Relaxed surfaces of MnCoPt2 (P2/m)

Miller indices refer to the conventional cell with roughly a = 4.6 Å, b = 2.8 Å, c = 9.1 Å, beta = 103.0°. A slab's termination, or an adsorbate's site, needn't be the most stable one. Unless it was free, the lattice is the bulk crystal's, which may come from another functional.

A (001) slab with O added as an adsorbate (8 Co, 8 Mn, 1 O and 16 Pt atoms), relaxed in RPBE with the first 16 atoms held:
33
Lattice="4.6628 5.5528 0 -4.6628 5.5528 0 0 0 20.9528" pbc="T T F"
Mn 0.326 2.776 5.712
Mn -4.337 5.553 5.712
Mn 0.326 5.553 5.712
Mn 0.326 8.329 5.712
Pt -2.014 4.165 6.049
Pt 2.649 4.165 6.049
Pt -2.014 6.941 6.049
Pt 2.649 6.941 6.049
Pt 0.235 1.388 8.039
Pt 0.235 4.165 8.039
Pt 0.235 6.941 8.039
Pt 0.235 9.717 8.039
Co -2.09 2.776 8.256
Co -2.09 5.553 8.256
Co 2.573 5.553 8.256
Co -2.09 8.329 8.256
Co -0.56 2.784 10.184
Co -0.56 5.545 10.184
Co 4.089 5.553 10.196
Co -0.574 8.329 10.196
Pt -2.907 4.165 10.392
Pt 1.807 4.165 10.423
Pt -2.921 6.924 10.425
Pt 1.742 6.958 10.425
Pt -0.833 1.413 12.383
Pt -0.775 4.165 12.375
Pt -0.833 6.916 12.383
Pt -0.963 9.717 12.437
Mn 1.462 2.743 12.729
Mn 1.462 5.586 12.729
Mn -3.152 5.55 12.756
Mn 1.511 8.332 12.756
O 0.721 9.717 13.779

A (001) slab (8 Co, 8 Mn and 16 Pt atoms), relaxed in RPBE with the first 16 atoms held:
32
Lattice="4.6628 5.5528 0 -4.6628 5.5528 0 0 0 20.9528" pbc="T T F"
Mn 0.326 2.776 5.712
Mn -4.337 5.553 5.712
Mn 0.326 5.553 5.712
Mn 0.326 8.329 5.712
Pt -2.014 4.165 6.049
Pt 2.649 4.165 6.049
Pt -2.014 6.941 6.049
Pt 2.649 6.941 6.049
Pt 0.235 1.388 8.039
Pt 0.235 4.165 8.039
Pt 0.235 6.941 8.039
Pt 0.235 9.717 8.039
Co -2.09 2.776 8.256
Co -2.09 5.553 8.256
Co 2.573 5.553 8.256
Co -2.09 8.329 8.256
Co -0.575 2.777 10.203
Co -0.575 5.552 10.203
Co 4.087 5.553 10.205
Co -0.576 8.33 10.205
Pt -2.911 4.165 10.408
Pt 1.755 4.165 10.408
Pt -2.91 6.94 10.406
Pt 1.753 6.942 10.406
Pt -0.79 1.387 12.409
Pt -0.791 4.165 12.41
Pt -0.79 6.942 12.409
Pt -0.786 9.717 12.413
Mn 1.519 2.775 12.726
Mn -3.145 5.55 12.724
Mn 1.519 5.554 12.726
Mn 1.518 8.332 12.724
